Relaxed structures from a DFT study of these cases:
- bulk wurtzite ZnO; stress-free
- bulk fcc Pd; stress-free
- a shorted capacitor of wurtzite ZnO (0001) between Pd(111) electrodes; 8 cation planes thick, fcc Pd strained to fit the film, abrupt single-domain model

They can include metastable forms, forms that only their symmetry keeps from distorting, and reference structures, such as a clean host or a free molecule. Many lattices were held, and may come from another functional. Learned potentials proposed many of the starting structures, and made any amorphous part.

A periodic stack of film and electrode (24 O, 20 Pd and 24 Zn atoms), relaxed in r2SCAN+rVV10 with its third lattice vector free:
68
Lattice="0 5.5898 0 -4.8409 2.7949 0 -2.4626 -0.4882 32.0805" pbc="T T T"
Zn -1.615 2.771 0.033
Zn -3.227 5.567 0.039
O -4.842 2.774 1.882
O -1.616 2.775 2
O -3.229 5.57 2.004
Zn -1.594 0.901 2.587
Zn -3.249 3.695 2.588
Zn -4.844 6.522 2.588
O -1.611 0.915 4.56
O -3.239 3.71 4.561
O -4.846 6.517 4.56
Zn -4.846 2.783 5.206
Zn -1.618 2.783 5.182
Zn -3.232 5.578 5.181
O -4.853 2.782 7.174
O -1.624 2.782 7.157
O -3.238 5.579 7.156
Zn -1.629 0.922 7.794
Zn -3.236 3.716 7.788
Zn -4.853 6.505 7.794
O -1.624 0.922 9.766
O -3.235 3.717 9.758
O -4.85 6.509 9.766
Zn -4.846 2.785 10.387
Zn -1.626 2.786 10.393
Zn -3.236 5.575 10.393
O -4.846 2.791 12.359
O -1.632 2.792 12.363
O -3.239 5.575 12.364
Zn -1.624 0.924 12.975
Zn -3.24 3.719 13.017
Zn -4.853 6.515 12.976
O -1.626 0.921 14.943
O -4.855 6.512 14.944
O -3.241 3.717 14.993
Zn -4.872 2.775 15.591
Zn -1.609 2.773 15.589
Zn -3.24 5.602 15.588
O -4.879 2.768 17.559
O -1.605 2.767 17.556
O -3.241 5.605 17.556
Zn -3.241 3.715 18.077
Zn -1.627 0.918 18.336
Zn -4.855 6.505 18.333
Pd -3.228 0.898 20.494
Pd -5.66 2.284 20.491
Pd -5.639 5.078 20.488
Pd -3.23 3.683 20.583
Pd -4.859 6.481 22.745
Pd -2.435 2.281 22.766
Pd -4.87 3.686 22.764
Pd -2.432 5.095 22.767
Pd -4.065 2.295 24.982
Pd -6.474 3.691 24.988
Pd -4.062 5.102 24.978
Pd -6.488 6.48 24.977
Pd -3.238 0.938 27.182
Pd -5.666 2.255 27.181
Pd -3.311 3.697 27.179
Pd -5.682 5.091 27.201
Pd -2.469 5.084 29.278
Pd -2.479 2.387 29.443
Pd -4.98 3.648 29.446
Pd -4.805 6.443 29.443
O -5.65 3.242 31.475
O -2.462 3.164 31.476
O -4.121 6.034 31.478
Zn -2.465 5.078 31.969
